Relaxed point defects in MgCd4O5 (R-3m)

Each is one defect in a periodic cell, named by the atoms that it adds and removes. Nearby atoms may have rearranged, and its site needn't be the most stable one. Unless it was free, the lattice is the bulk crystal's, which may come from another functional.

O in place of one Cd atom (Cd35Mg9O46, charge -4), loosely relaxed in r2SCAN+rVV10:
90
Lattice="-4.8523 -8.4045 0 4.8523 -8.4045 0 0 -1.8677 13.4298" pbc="T T T"
Mg -3.196 -11.156 0.039
Mg 3.22 -11.172 0.029
Mg -0.012 -5.644 0.021
O 0.012 -13.09 1.112
O 1.612 -10.268 1.119
O -3.215 -7.458 1.109
O -0.022 -7.458 1.108
O 3.241 -7.472 1.106
O -1.617 -4.708 1.088
O 1.603 -4.678 1.11
O 0.008 -1.859 1.119
O -1.607 -10.251 1.169
Cd 0.003 -14.948 2.545
Cd -1.63 -12.189 2.508
Cd 1.615 -12.183 2.499
Cd -3.222 -9.326 2.547
Cd -0.006 -9.315 2.518
Cd 1.626 -6.538 2.543
Cd 0.012 -3.766 2.521
Cd 3.235 -9.337 2.591
Cd -1.617 -6.543 2.58
O 3.237 -11.31 3.769
O 1.565 -8.37 3.842
O 0.049 -16.787 3.863
O -1.613 -14.035 3.923
O 1.629 -14.017 3.929
O -0.058 -11.252 3.86
O -3.204 -11.244 3.887
O -1.611 -8.407 3.937
O 0.007 -5.608 3.94
Cd 1.462 -10.376 5.177
Cd 0.003 -13.061 5.329
Cd -1.588 -10.306 5.327
Cd 0.015 -7.484 5.34
Cd 1.66 -4.686 5.35
Cd -1.621 -4.635 5.348
Cd 0.09 -1.899 5.275
Cd -3.266 -7.502 5.407
Cd 3.299 -7.531 5.449
O 3.126 -9.574 6.067
O 0.041 -14.821 6.622
O -3.128 -9.413 6.614
O -1.599 -12.169 6.743
O -0.011 -9.321 6.738
O -1.595 -6.532 6.697
O 1.611 -6.519 6.684
O 0.027 -3.76 6.685
O 1.652 -12.147 6.75
Cd 3.372 -10.897 8.002
Cd 1.608 -14.042 8.115
Cd -3.241 -11.152 8.109
Cd 0.032 -11.213 8.106
Cd -1.725 -8.404 8.109
Cd 1.64 -8.395 8.087
Cd 0.011 -5.565 8.113
Cd -1.521 -14.239 8.167
O 3.712 -8.736 8.306
O 1.644 -4.658 9.447
O 0.047 -13.029 9.514
O -1.563 -10.266 9.517
O -0.007 -7.467 9.458
O -1.605 -4.644 9.468
O 1.569 -10.3 9.564
O -3.13 -7.399 9.589
O 0.2 -2.104 9.708
O 3.144 -7.04 9.989
Cd 3.401 -9.18 10.527
Cd -3.216 -9.308 10.842
Cd 0.112 -14.886 10.926
Cd -1.622 -12.173 10.855
Cd 1.682 -12.099 10.868
Cd 0.041 -9.314 10.878
Cd -1.585 -6.504 10.879
Cd 0.001 -3.801 10.944
Cd 1.469 -6.436 11.017
O -1.6 -8.402 12.323
O 0.033 -16.809 12.352
O 1.645 -13.978 12.371
O -3.184 -11.212 12.387
O 0.004 -11.2 12.35
O 3.241 -11.213 12.359
O 1.594 -8.402 12.369
O -0.039 -5.59 12.408
O -1.606 -13.919 12.463
Mg 0.004 -13.037 13.424
Mg -1.609 -10.265 13.406
Mg 1.66 -10.25 13.376
Mg 4.843 -10.259 13.38
Mg -3.214 -7.494 13.42
Mg 3.241 -7.489 13.351

O in place of one Cd atom (Cd35Mg9O46, charge -1, atomic moments summing to 0.9 μB), loosely relaxed in r2SCAN+rVV10:
90
Lattice="-4.8523 -8.4045 0 4.8523 -8.4045 0 0 -1.8677 13.4298" pbc="T T T"
Mg -3.213 -11.191 0.013
Mg 3.231 -11.189 0.011
Mg 0.007 -5.619 0.011
O 0.016 -13.071 1.11
O -1.604 -10.258 1.114
O 1.625 -10.265 1.132
O -3.224 -7.464 1.111
O 0.007 -7.461 1.124
O 3.241 -7.465 1.122
O -1.606 -4.669 1.118
O 1.62 -4.668 1.1
O 0.009 -1.866 1.118
Cd 0.029 -14.924 2.535
Cd -1.589 -12.129 2.502
Cd 1.647 -12.137 2.541
Cd -3.205 -9.317 2.538
Cd 0.022 -9.31 2.542
Cd 1.625 -6.524 2.544
Cd 0.015 -3.739 2.541
Cd 3.254 -9.324 2.56
Cd -1.605 -6.529 2.568
O 0.034 -16.788 3.898
O 1.647 -13.99 3.932
O -1.607 -13.946 3.88
O -3.174 -11.23 3.874
O 0.029 -11.191 3.905
O -1.587 -8.388 3.932
O 3.268 -11.184 3.955
O 1.653 -8.388 3.96
O 0.029 -5.587 3.955
Cd 0.038 -13.006 5.322
Cd -1.536 -10.276 5.321
Cd 1.601 -10.284 5.306
Cd 3.288 -7.316 5.257
Cd -1.61 -4.66 5.349
Cd 0.166 -1.898 5.25
Cd -3.258 -7.482 5.394
Cd 0.01 -7.469 5.352
Cd 1.64 -4.656 5.356
O 3.394 -9.254 6.371
O 0.014 -14.803 6.607
O -3.106 -9.395 6.604
O -1.619 -12.142 6.731
O 1.641 -6.565 6.715
O -1.591 -6.52 6.727
O -0.012 -3.699 6.713
O 1.681 -12.075 6.757
O 0.09 -9.317 6.755
O 3.717 -9.053 7.706
Cd -1.563 -14.095 8.111
Cd 1.564 -14.108 8.117
Cd -0.009 -11.21 8.113
Cd -3.283 -11.113 8.109
Cd -1.734 -8.399 8.116
Cd 0.015 -5.594 8.118
Cd 3.252 -11.276 8.221
Cd 1.561 -8.356 8.224
O 0.006 -13.068 9.508
O -1.61 -10.27 9.508
O 1.589 -10.292 9.529
O -0.056 -7.462 9.515
O -1.636 -4.72 9.515
O 1.629 -4.661 9.461
O -3.186 -7.441 9.587
O 3.106 -7.397 9.625
O -0.001 -2.015 9.62
Cd -0.006 -14.98 10.839
Cd -3.272 -9.326 10.836
Cd 3.269 -9.321 10.824
Cd 1.621 -12.152 10.901
Cd -1.625 -12.145 10.87
Cd -0.006 -9.332 10.9
Cd -1.629 -6.545 10.921
Cd 1.581 -6.502 10.93
Cd 0.012 -3.786 10.927
O 0.005 -16.807 12.34
O -1.599 -13.991 12.341
O -3.213 -11.204 12.34
O 0.009 -11.203 12.337
O 3.234 -11.201 12.343
O -1.606 -8.414 12.349
O 1.623 -8.415 12.338
O 1.62 -13.994 12.353
O 0.002 -5.601 12.354
Mg -1.611 -15.881 13.412
Mg 0.011 -13.071 13.412
Mg -4.849 -10.266 13.417
Mg -1.615 -10.265 13.416
Mg 1.638 -10.262 13.419
Mg -3.231 -7.474 13.421

O in place of one Cd atom (Cd35Mg9O46, charge -3, atomic moments summing to 0.9 μB), loosely relaxed in r2SCAN+rVV10:
90
Lattice="-4.8523 -8.4045 0 4.8523 -8.4045 0 0 -1.8677 13.4298" pbc="T T T"
Mg -3.2 -11.169 0.025
Mg 3.229 -11.174 0.018
Mg -0.002 -5.636 0.015
O 0.013 -13.086 1.113
O 1.62 -10.266 1.116
O -3.212 -7.461 1.114
O -0.01 -7.46 1.113
O 3.243 -7.472 1.114
O -1.61 -4.695 1.086
O 1.61 -4.68 1.107
O 0.009 -1.862 1.112
O -1.607 -10.257 1.153
Cd -1.618 -12.184 2.511
Cd 1.622 -12.174 2.502
Cd -3.219 -9.329 2.542
Cd 0.002 -9.321 2.52
Cd 0.009 -3.761 2.52
Cd 0.009 -14.945 2.551
Cd 3.241 -9.335 2.579
Cd -1.611 -6.539 2.572
Cd 1.631 -6.544 2.553
O 3.237 -11.286 3.8
O 0.044 -16.793 3.872
O -1.613 -14.035 3.925
O 1.642 -14.012 3.923
O -3.203 -11.247 3.883
O -0.033 -11.236 3.876
O -1.606 -8.405 3.932
O 1.585 -8.386 3.877
O 0.01 -5.602 3.939
Cd 1.517 -10.346 5.22
Cd 0.011 -13.049 5.319
Cd -1.583 -10.306 5.323
Cd 0.012 -7.478 5.338
Cd 0.094 -1.903 5.27
Cd -3.264 -7.5 5.4
Cd 3.302 -7.531 5.444
Cd 1.658 -4.69 5.353
Cd -1.619 -4.635 5.353
O 3.183 -9.57 6.184
O 0.052 -14.802 6.611
O -3.127 -9.412 6.616
O -1.608 -12.172 6.748
O -0.007 -9.327 6.741
O -1.592 -6.532 6.703
O 1.613 -6.526 6.692
O 0.026 -3.752 6.7
O 1.653 -12.127 6.758
Cd 3.348 -10.938 8.035
Cd 1.607 -14.041 8.113
Cd -3.247 -11.158 8.109
Cd 0.014 -11.227 8.108
O 3.699 -8.583 8.105
Cd -1.746 -8.399 8.107
Cd 1.559 -8.377 8.118
Cd 0.005 -5.56 8.112
Cd -1.522 -14.238 8.162
O 0.032 -13.045 9.516
O -1.58 -10.263 9.516
O 1.602 -10.28 9.536
O -0.018 -7.462 9.478
O 1.654 -4.672 9.461
O -1.609 -4.627 9.471
O -3.14 -7.399 9.591
O 0.104 -2.041 9.656
O 3.164 -7.213 9.919
Cd 3.336 -9.261 10.698
Cd -3.242 -9.308 10.835
Cd 0.078 -14.909 10.917
Cd -1.616 -12.162 10.863
Cd 1.662 -12.108 10.867
Cd 0.026 -9.323 10.885
Cd -1.591 -6.498 10.888
Cd 0.014 -3.781 10.92
Cd 1.533 -6.464 10.986
O 0.009 -11.201 12.339
O 3.242 -11.193 12.34
O -1.599 -8.406 12.323
O 0.034 -16.817 12.358
O 1.637 -13.977 12.362
O -1.604 -13.94 12.422
O -3.193 -11.207 12.361
O 1.607 -8.415 12.355
O -0.018 -5.588 12.375
Mg 0.004 -13.045 13.426
Mg -4.847 -10.261 13.402
Mg -1.611 -10.265 13.409
Mg 1.65 -10.255 13.396
Mg -3.214 -7.491 13.421
Mg 3.245 -7.486 13.379

O in place of one Cd atom (Cd35Mg9O46, charge +1, atomic moments summing to 0.9 μB), loosely relaxed in r2SCAN+rVV10:
90
Lattice="-4.8523 -8.4045 0 4.8523 -8.4045 0 0 -1.8677 13.4298" pbc="T T T"
Mg -3.223 -11.209 0.015
Mg 3.231 -11.209 0.019
Mg -3.225 -5.598 -0.001
Mg 0.003 -5.614 0.016
O -0.005 -13.087 1.095
O -1.633 -10.261 1.108
O 1.626 -10.257 1.092
O -3.239 -7.482 1.104
O -0.01 -7.476 1.131
O 3.244 -7.482 1.107
O -1.614 -4.674 1.103
O 1.611 -4.662 1.127
O 0 -1.866 1.1
Cd -0.006 -14.953 2.537
Cd 1.616 -12.152 2.506
Cd -1.631 -12.149 2.522
Cd -3.248 -9.337 2.542
Cd -0.011 -9.331 2.522
Cd 3.231 -9.337 2.544
Cd -1.622 -6.548 2.543
Cd 1.617 -6.549 2.545
Cd -0.002 -3.742 2.543
O -1.635 -14.015 3.903
O 1.625 -14.014 3.892
O -0.007 -11.21 3.888
O 3.226 -11.229 3.901
O 1.599 -8.411 3.929
O -0.008 -5.613 3.941
O 0.01 -16.837 3.97
O -3.246 -11.175 3.987
O -1.664 -8.424 3.997
Cd -0.011 -13.07 5.279
Cd -1.602 -10.3 5.285
Cd 1.552 -10.302 5.278
Cd 0.003 -7.481 5.343
Cd -3.271 -7.441 5.336
Cd -1.628 -4.688 5.317
Cd 1.618 -4.698 5.316
Cd -0.068 -1.882 5.321
Cd 3.249 -7.487 5.366
O -0.002 -14.857 6.611
O 3.082 -9.419 6.605
O 1.605 -12.169 6.701
O -1.63 -12.111 6.687
O -0.121 -9.351 6.732
O -1.64 -6.571 6.723
O 1.61 -6.536 6.739
O 0.013 -3.715 6.713
O -3.63 -9.211 7.153
Cd 3.201 -11.206 8.036
O 0.219 -17.219 8.099
Cd -1.547 -14.128 8.108
Cd 1.569 -14.089 8.098
Cd -3.158 -11.334 8.105
Cd 0.013 -11.209 8.102
Cd 1.712 -8.402 8.12
Cd -0.001 -5.617 8.114
Cd -1.607 -8.375 8.181
O 0.086 -1.464 9.064
O 0.007 -13.064 9.473
O -1.64 -10.278 9.503
O 1.666 -10.273 9.498
O 0.037 -7.481 9.502
O -1.545 -4.566 9.486
O 1.597 -4.637 9.526
O -3.091 -7.381 9.609
O 3.165 -7.428 9.604
Cd 0.013 -14.963 10.842
Cd -1.59 -12.156 10.894
Cd 1.626 -12.151 10.874
Cd -3.189 -9.283 10.888
Cd 0.024 -9.337 10.891
Cd 3.228 -9.29 10.884
Cd -1.559 -6.493 10.926
Cd 1.619 -6.523 10.927
Cd 0.018 -3.761 10.934
O 0.022 -16.832 12.284
O -1.6 -13.991 12.337
O 1.629 -13.991 12.317
O -3.251 -11.18 12.267
O 0.01 -11.198 12.311
O 3.277 -11.176 12.261
O -1.591 -8.412 12.336
O 0.011 -5.604 12.341
O 1.616 -8.411 12.356
Mg -1.613 -15.87 13.428
Mg 0.01 -13.079 13.414
Mg -4.846 -10.262 13.423
Mg -1.61 -10.261 13.427
Mg 1.621 -10.264 13.424

Mg in place of one O atom (Cd36Mg10O44, charge +2), loosely relaxed in r2SCAN+rVV10:
90
Lattice="-4.8523 -8.4045 0 4.8523 -8.4045 0 0 -1.8677 13.4298" pbc="T T T"
Mg -4.825 -8.388 -0.001
O -0.012 -13.084 1.138
O -1.629 -10.277 1.068
O 1.616 -10.275 1.074
O -3.226 -7.468 1.099
O -0.007 -7.459 1.082
O -1.597 -4.684 1.096
O 1.643 -4.683 1.13
O 0.011 -1.889 1.093
O 3.243 -7.459 1.152
Cd 1.668 -12.121 2.437
Cd 3.246 -9.395 2.438
Cd 0.027 -14.955 2.539
Cd -1.613 -12.146 2.496
Cd -3.196 -9.35 2.505
Cd -0.049 -9.307 2.457
Cd -1.585 -6.568 2.514
Cd 1.631 -6.533 2.503
Cd 0.001 -3.734 2.508
O -0.022 -11.111 3.816
O 1.535 -8.431 3.815
O 0.069 -16.88 3.861
O 1.715 -14.028 3.857
O -3.187 -11.243 3.9
O 0.059 -5.624 3.903
O 3.226 -11.2 3.952
O -1.646 -8.387 3.963
O -1.444 -14.11 4.29
Cd 0.326 -12.824 5.061
Cd 3.189 -7.873 5.07
Cd -1.608 -10.271 5.311
Cd 1.624 -10.276 5.323
Cd 0.009 -7.48 5.312
Cd -3.276 -7.45 5.34
Cd -1.544 -4.692 5.315
Cd 1.541 -4.621 5.266
Cd 0.062 -1.915 5.317
Mg -1.236 -14.219 6.292
O -1.508 -12.336 6.728
O 1.669 -12.162 6.714
O -3.204 -9.366 6.694
O 0.037 -9.357 6.681
O 3.278 -9.37 6.722
O -1.582 -6.548 6.69
O 1.848 -6.534 6.742
O 0.047 -3.761 6.732
Cd 0.003 -16.743 8.074
Cd 1.557 -14.049 8.067
Cd -3.229 -11.193 8.113
Cd 0.023 -11.23 8.11
Cd 3.257 -11.221 8.133
Cd -1.6 -8.418 8.101
Cd 1.649 -8.422 8.117
Cd -0.008 -5.613 8.113
Cd -1.737 -13.955 8.643
O -1.605 -10.3 9.468
O 1.618 -10.278 9.491
O -3.23 -7.475 9.47
O 0.031 -7.466 9.471
O -1.667 -4.695 9.469
O -0.005 -1.814 9.463
O 0.034 -13.06 9.566
O 3.236 -7.523 9.579
O 1.481 -4.584 9.603
Cd 0.048 -14.972 10.949
Cd 1.628 -12.134 10.908
Cd 3.237 -9.356 10.913
Cd -3.242 -9.338 10.865
Cd 0.01 -9.341 10.872
Cd -1.616 -6.536 10.869
Cd -0.066 -3.692 10.917
Cd -1.623 -12.074 10.976
Cd 1.564 -6.57 10.983
O 0.008 -16.813 12.344
O -1.617 -14.007 12.307
O 1.628 -14.018 12.336
O -3.246 -11.178 12.323
O 0.012 -11.191 12.324
O 3.238 -11.194 12.343
O -1.613 -8.405 12.282
O 1.622 -8.417 12.345
O -0.006 -5.608 12.334
Mg -1.605 -15.887 13.428
Mg 0.003 -13.068 13.412
Mg 1.605 -10.268 13.412
Mg -1.627 -10.248 13.409
Mg -3.216 -7.495 13.421
Mg -0.015 -7.486 13.422
Mg -1.609 -4.69 13.395
Mg 1.611 -4.655 13.414

Mg in place of one O atom (Cd36Mg10O44, charge +4), loosely relaxed in r2SCAN+rVV10:
90
Lattice="-4.8523 -8.4045 0 4.8523 -8.4045 0 0 -1.8677 13.4298" pbc="T T T"
Mg -3.212 -11.188 0.006
Mg -4.792 -8.426 0.01
O -0.057 -7.505 1.043
O -0.003 -13.018 1.088
O -1.615 -10.281 1.122
O 1.559 -10.301 1.052
O -3.202 -7.505 1.119
O 1.632 -4.607 1.1
O 0.056 -1.86 1.14
O -1.624 -4.67 1.152
O 3.279 -7.454 1.538
Cd 1.324 -6.396 2.325
Cd 0.278 -14.758 2.412
Cd 3.191 -9.629 2.358
Cd 1.618 -12.116 2.545
Cd -0.023 -9.35 2.525
Cd -1.605 -6.538 2.543
Cd -1.615 -12.125 2.558
Cd -3.219 -9.339 2.554
Cd 0.017 -3.71 2.561
Mg 3.183 -7.433 3.553
O 0.028 -11.186 3.94
O -1.612 -8.393 3.926
O 1.607 -8.405 3.874
O -1.553 -14.006 4.042
O 1.648 -13.986 4.01
O -3.227 -11.163 3.961
O 3.253 -11.182 3.965
O 0.015 -5.595 3.968
O -0.097 -16.602 4.296
Cd 0.046 -12.988 5.305
Cd -1.596 -10.261 5.347
Cd 1.664 -10.222 5.341
Cd -3.091 -7.455 5.335
Cd 0.085 -7.463 5.335
Cd 1.638 -4.654 5.346
Cd -1.571 -4.632 5.366
Cd 0.02 -1.866 5.364
Cd 3.571 -7.35 6.045
O -1.56 -12.198 6.74
O 1.607 -12.197 6.741
O 0.029 -9.32 6.697
O 3.271 -9.365 6.828
O -3.258 -9.263 6.758
O -1.614 -6.52 6.75
O 1.722 -6.525 6.772
O 0.038 -3.738 6.762
Cd -3.219 -11.205 8.144
Cd 0.031 -11.182 8.131
Cd -1.576 -8.405 8.133
Cd 1.684 -13.983 8.174
Cd 3.253 -11.231 8.174
Cd 1.594 -8.44 8.194
Cd 0.019 -5.59 8.16
Cd 0.064 -16.926 8.292
Cd -1.655 -13.91 8.274
O 0.038 -13.096 9.472
O -1.61 -10.269 9.492
O 1.639 -10.279 9.55
O 0.03 -7.458 9.527
O 3.289 -7.455 9.453
O -3.235 -7.445 9.477
O -1.599 -4.656 9.541
O 1.607 -4.654 9.557
O 0.018 -1.899 9.594
Cd 0.011 -14.942 10.924
Cd -1.612 -12.121 10.911
Cd 1.632 -12.133 10.922
Cd -3.212 -9.35 10.939
Cd 0.007 -9.34 10.912
Cd -1.6 -6.533 10.876
Cd 1.628 -6.542 10.933
Cd 3.239 -9.343 10.963
Cd 0.005 -3.734 10.957
O -1.61 -14 12.305
O 1.637 -14.016 12.299
O -3.216 -11.204 12.347
O -0.01 -11.218 12.293
O -1.622 -8.382 12.301
O -0.005 -5.602 12.34
O -0.013 -16.814 12.398
O 3.242 -11.168 12.431
O 1.659 -8.407 12.399
Mg -1.602 -15.799 13.427
Mg -0.021 -13.07 13.422
Mg -1.623 -10.299 13.428
Mg 1.537 -10.32 13.386
Mg -3.204 -7.438 13.366
Mg -0.048 -7.443 13.354
Mg -1.631 -4.712 13.366

Mg in place of one O atom (Cd36Mg10O44, charge +3, atomic moments summing to 0.7 μB), loosely relaxed in r2SCAN+rVV10:
90
Lattice="-4.8523 -8.4045 0 4.8523 -8.4045 0 0 -1.8677 13.4298" pbc="T T T"
Mg -1.608 -13.931 -0.001
Mg -3.215 -11.189 0.009
Mg -4.792 -8.432 0.005
Mg -1.629 -8.428 0.006
O -0.01 -13.028 1.096
O -1.626 -10.279 1.13
O 1.557 -10.309 1.061
O -3.209 -7.502 1.113
O -0.067 -7.503 1.053
O -1.623 -4.67 1.144
O 1.628 -4.606 1.096
O 0.049 -1.874 1.117
O 3.234 -7.461 1.549
Cd 1.34 -6.404 2.335
Cd 0.234 -14.796 2.434
Cd 3.198 -9.616 2.366
Cd -0.041 -9.361 2.535
Cd -1.619 -12.132 2.571
Cd 1.609 -12.125 2.555
Cd -3.243 -9.33 2.578
Cd -1.613 -6.544 2.552
Cd 0.016 -3.72 2.566
Mg 3.149 -7.477 3.659
O -1.616 -8.39 3.944
O 1.562 -8.438 3.868
O -1.558 -14.025 4.026
O 1.655 -13.986 3.99
O -3.229 -11.183 3.961
O 0.019 -11.205 3.952
O 3.251 -11.191 3.96
O 0.021 -5.6 3.96
O -0.045 -16.686 4.118
Cd 0.049 -13.002 5.325
Cd -1.594 -10.26 5.349
Cd 1.666 -10.213 5.346
Cd -3.122 -7.459 5.332
Cd 0.085 -7.464 5.344
Cd 1.648 -4.664 5.351
Cd -1.57 -4.64 5.359
Cd 0.018 -1.85 5.357
Cd -1.074 -15.621 6.148
O -1.571 -12.167 6.746
O 1.63 -12.161 6.736
O 0.031 -9.323 6.712
O -1.608 -6.518 6.744
O 1.733 -6.54 6.742
O 0.036 -3.725 6.749
O -3.24 -9.282 6.752
O 3.288 -9.299 6.78
Cd 1.652 -13.991 8.144
Cd -3.215 -11.201 8.132
Cd 0.032 -11.179 8.128
Cd 3.253 -11.211 8.146
Cd -1.574 -8.401 8.125
Cd 0.023 -5.591 8.136
Cd 1.619 -8.416 8.161
Cd 0.073 -16.915 8.299
Cd -1.652 -13.904 8.279
O 0.041 -13.079 9.491
O -1.61 -10.264 9.5
O 1.646 -10.266 9.536
O 0.036 -7.459 9.519
O 3.277 -7.457 9.502
O -3.222 -7.447 9.496
O -1.607 -4.657 9.516
O 1.6 -4.649 9.554
O 0.016 -1.904 9.587
Cd 0.015 -14.938 10.926
Cd -1.612 -12.117 10.911
Cd 1.637 -12.131 10.911
Cd -3.211 -9.347 10.938
Cd 0.011 -9.334 10.904
Cd -1.6 -6.529 10.867
Cd 1.626 -6.542 10.932
Cd -0.005 -3.74 10.943
Cd 3.233 -9.339 10.959
O -1.609 -13.995 12.311
O 1.633 -14.018 12.304
O -3.221 -11.206 12.341
O -0.006 -11.212 12.299
O -1.623 -8.382 12.304
O -0.009 -5.606 12.331
O -0.02 -16.821 12.401
O 3.237 -11.169 12.423
O 1.649 -8.412 12.408
Mg -0.019 -13.071 13.427
Mg 1.536 -10.319 13.405
Mg -3.21 -7.447 13.385
Mg -0.052 -7.447 13.364
Mg -1.632 -4.713 13.374

Cd in place of one O atom (Cd37Mg9O44, charge +4), loosely relaxed in r2SCAN+rVV10:
90
Lattice="-4.8523 -8.4045 0 4.8523 -8.4045 0 0 -1.8677 13.4298" pbc="T T T"
Mg -0.002 -5.577 0.017
Mg -1.596 -2.82 0.016
Mg 1.595 -2.819 0.017
Mg -2.838 -5.377 0.107
Mg 2.827 -5.363 0.117
Mg 0.009 -0.47 0.111
O -0.01 -13.239 0.833
O -3.377 -7.398 0.833
O 3.361 -7.402 0.852
O -1.649 -10.291 1.092
O 1.637 -10.292 1.09
O -0.007 -7.443 1.091
O -1.527 -4.619 1.207
O 1.507 -4.614 1.211
O -0.003 -1.99 1.205
Cd -0.006 -14.949 2.519
Cd -0.003 -9.342 2.522
Cd -1.64 -12.11 2.594
Cd 1.632 -12.111 2.592
Cd -3.219 -9.375 2.594
Cd 3.21 -9.373 2.592
Cd -1.585 -6.542 2.592
Cd 1.574 -6.544 2.594
Cd -0.006 -3.74 2.694
O 1.61 -14.016 3.85
O -0.002 -16.81 3.858
O -1.618 -14.014 3.854
O -0.001 -11.217 3.88
O -1.629 -8.403 3.887
O 1.625 -8.403 3.889
O -3.221 -11.196 3.989
O 3.216 -11.196 3.989
O -0.005 -5.629 3.995
Cd -0.002 -13.085 5.301
Cd -1.611 -10.27 5.337
Cd 1.609 -10.268 5.337
Cd -3.246 -7.472 5.308
Cd -0.001 -7.485 5.335
Cd 3.244 -7.473 5.309
Cd -1.63 -4.676 5.344
Cd 1.625 -4.676 5.346
Cd -0.002 -1.853 5.353
O 0.001 -14.945 6.694
O -1.605 -12.15 6.692
O 1.603 -12.149 6.693
O -3.238 -9.324 6.724
O -0.001 -9.338 6.688
O 3.237 -9.324 6.726
O 1.636 -6.55 6.708
O -1.636 -6.549 6.709
O 0 -3.729 6.732
Cd 0.002 -16.801 8.086
Cd -1.615 -14.007 8.061
Cd 1.62 -14.006 8.062
Cd -3.229 -11.211 8.062
Cd 0.001 -11.211 8.059
Cd 3.233 -11.213 8.061
Cd -1.612 -8.4 8.067
Cd 1.617 -8.399 8.066
Cd 0.002 -5.607 8.067
O 0.002 -13.063 9.472
O -1.601 -10.28 9.469
O 1.609 -10.277 9.463
O 0.005 -7.488 9.467
O -1.631 -4.66 9.47
O 1.636 -4.661 9.466
O -3.261 -7.482 9.562
O 3.274 -7.482 9.571
O 0.004 -1.826 9.57
Cd 0.011 -14.82 10.791
Cd -1.618 -12.142 10.845
Cd 1.628 -12.142 10.85
Cd -3.124 -9.393 10.785
Cd 3.132 -9.401 10.782
Cd 0.005 -9.332 10.849
Cd -1.576 -6.513 10.819
Cd 1.589 -6.513 10.82
Cd 0.007 -3.774 10.816
O -1.638 -14.034 12.303
O 1.645 -14.035 12.303
O -3.261 -11.218 12.302
O 0.007 -11.204 12.285
O 3.281 -11.212 12.303
O -1.621 -8.369 12.3
O 1.642 -8.369 12.302
O 0.005 -5.603 12.33
Cd -0.009 -16.822 12.75
Mg 0.002 -13.066 13.388
Mg -1.609 -10.278 13.386
Mg 1.614 -10.278 13.389

Cd in place of one O atom (Cd37Mg9O44, charge +3, atomic moments summing to 0.8 μB), loosely relaxed in r2SCAN+rVV10:
90
Lattice="-4.8523 -8.4045 0 4.8523 -8.4045 0 0 -1.8677 13.4298" pbc="T T T"
Mg -0.001 -5.584 0.01
Mg -1.6 -2.815 0.01
Mg 1.601 -2.812 0.008
Mg -2.841 -5.377 0.093
Mg 2.834 -5.364 0.099
Mg 0.009 -0.473 0.099
O -0.008 -13.213 0.887
O -3.359 -7.41 0.883
O 3.34 -7.414 0.902
O -1.643 -10.288 1.104
O 1.634 -10.29 1.101
O -0.007 -7.449 1.101
O -1.527 -4.618 1.201
O 1.512 -4.614 1.203
O -0.003 -1.99 1.205
Cd -0.004 -14.947 2.527
Cd -0.003 -9.342 2.525
Cd -1.63 -12.114 2.586
Cd 1.621 -12.115 2.584
Cd -3.219 -9.365 2.585
Cd 3.211 -9.361 2.583
Cd -1.594 -6.55 2.582
Cd 1.587 -6.551 2.583
Cd -0.006 -3.741 2.684
O -0.001 -16.812 3.865
O -1.618 -14.012 3.862
O 1.615 -14.012 3.858
O -0.002 -11.217 3.888
O -1.628 -8.405 3.892
O 1.623 -8.405 3.895
O -3.22 -11.197 3.977
O 3.213 -11.195 3.976
O -0.002 -5.632 3.976
Cd -0.001 -13.083 5.302
Cd -1.611 -10.271 5.332
Cd 1.609 -10.27 5.333
Cd -3.243 -7.472 5.305
Cd -0.001 -7.484 5.329
Cd 3.241 -7.472 5.306
Cd -1.628 -4.676 5.335
Cd 1.625 -4.677 5.336
Cd -0.002 -1.856 5.343
O 0.001 -14.944 6.685
O -1.606 -12.148 6.694
O 1.606 -12.148 6.694
O -3.236 -9.327 6.712
O 0 -9.34 6.689
O 3.237 -9.326 6.714
O -1.63 -6.545 6.697
O 1.632 -6.546 6.699
O 0 -3.735 6.715
Cd 0.003 -16.803 8.082
Cd -1.615 -14.008 8.065
Cd 1.62 -14.007 8.064
Cd -3.23 -11.211 8.063
Cd 0.001 -11.211 8.068
Cd 3.236 -11.212 8.064
Cd -1.613 -8.4 8.068
Cd 1.618 -8.399 8.069
Cd 0.002 -5.606 8.068
O 0.001 -13.062 9.482
O -1.602 -10.279 9.478
O 1.609 -10.278 9.474
O -3.241 -7.472 9.516
O 0.005 -7.484 9.469
O 3.253 -7.472 9.522
O -1.627 -4.661 9.471
O 1.632 -4.663 9.469
O 0.006 -1.852 9.52
Cd 0.009 -14.852 10.791
Cd -3.152 -9.379 10.784
Cd 3.161 -9.384 10.782
Cd -1.585 -6.519 10.822
Cd 1.598 -6.518 10.824
Cd 0.006 -3.763 10.821
Cd -1.62 -12.142 10.855
Cd 1.628 -12.142 10.859
Cd 0.005 -9.33 10.859
O -1.651 -14.015 12.317
O 1.653 -14.02 12.311
O -3.255 -11.234 12.314
O 0.005 -11.204 12.3
O 3.27 -11.228 12.312
O -1.609 -8.37 12.309
O 1.619 -8.367 12.312
O 0.003 -5.604 12.325
Cd -0.009 -16.815 12.772
Mg -0.001 -13.071 13.394
Mg -1.615 -10.277 13.393
Mg 1.617 -10.275 13.396
